Relaxed structures from a DFT study of gaseous C3H6; name: propene

They can include metastable forms and fragments. An ion may have rearranged or come apart. Learned potentials proposed many of the starting structures.

The neutral form of the molecule with SMILES C=CC (3 C and 6 H atoms, singlet), relaxed in ωB97X-D3(BJ):
9
pbc="F F F"
C 0.969 0.659 0.741
C 0.3 -0.38 0.26
C -0.866 -0.287 -0.678
H 0.699 1.677 0.477
H 1.809 0.53 1.415
H 0.603 -1.383 0.554
H -1.757 -0.747 -0.238
H -0.659 -0.82 -1.611
H -1.098 0.752 -0.919

The cation of the molecule with SMILES C=CC (3 C and 6 H atoms, charge +1, doublet), relaxed in ωB97X-D3(BJ):
9
pbc="F F F"
C 0.867 0.493 1.018
C 0.273 -0.43 0.129
C -0.78 -0.094 -0.806
H 0.538 1.528 1.038
H 1.659 0.183 1.693
H 0.632 -1.459 0.154
H -1.635 -0.768 -0.618
H -0.463 -0.402 -1.818
H -1.091 0.948 -0.79

The neutral form of the molecule with SMILES [CH]=CC (3 C and 5 H atoms, doublet), relaxed in ωB97X-D3(BJ):
8
pbc="F F F"
C 1.421 -0.253 0.59
C 0.446 0.292 -0.085
C -0.977 -0.199 -0.134
H 2.473 -0.074 0.76
H 0.667 1.188 -0.676
H -1.104 -1.091 0.481
H -1.661 0.575 0.226
H -1.264 -0.438 -1.162

The cation of the molecule with SMILES [CH]=CC (3 C and 5 H atoms, charge +1, singlet), relaxed in ωB97X-D3(BJ):
8
pbc="F F F"
C 1.411 0.477 -0.07
C 0.213 0.069 -0.065
C -1.122 -0.382 -0.005
H 1.937 0.698 0.862
H 1.936 0.612 -1.021
H -1.304 -0.392 1.093
H -1.831 0.329 -0.438
H -1.239 -1.411 -0.356

The anion of the molecule with SMILES [CH]=CC (3 C and 5 H atoms, charge -1, singlet), relaxed in ωB97X-D3(BJ):
8
pbc="F F F"
C 1.512 -0.229 0.547
C 0.447 0.308 -0.075
C -0.939 -0.312 -0.054
H 2.398 0.422 0.374
H 0.479 1.25 -0.659
H -0.904 -1.234 0.536
H -1.692 0.357 0.393
H -1.302 -0.561 -1.064

The neutral form of the molecule with SMILES C=[C]C (3 C and 5 H atoms, doublet), relaxed in ωB97X-D3(BJ):
8
pbc="F F F"
C 1.393 -0.441 0.072
C 0.11 -0.466 0.317
C -1.112 0.287 -0.011
H 1.83 0.334 -0.564
H 2.078 -1.177 0.482
H -0.875 1.136 -0.668
H -1.586 0.677 0.894
H -1.838 -0.349 -0.523

The anion of the molecule with SMILES C=[C]C (3 C and 5 H atoms, charge -1, singlet), relaxed in ωB97X-D3(BJ):
8
pbc="F F F"
C 1.283 -0.427 0.113
C 0.031 -0.715 0.508
C -1.023 0.243 -0.021
H 1.527 0.441 -0.54
H 2.152 -1.024 0.405
H -0.617 1.055 -0.671
H -1.566 0.722 0.807
H -1.786 -0.295 -0.601
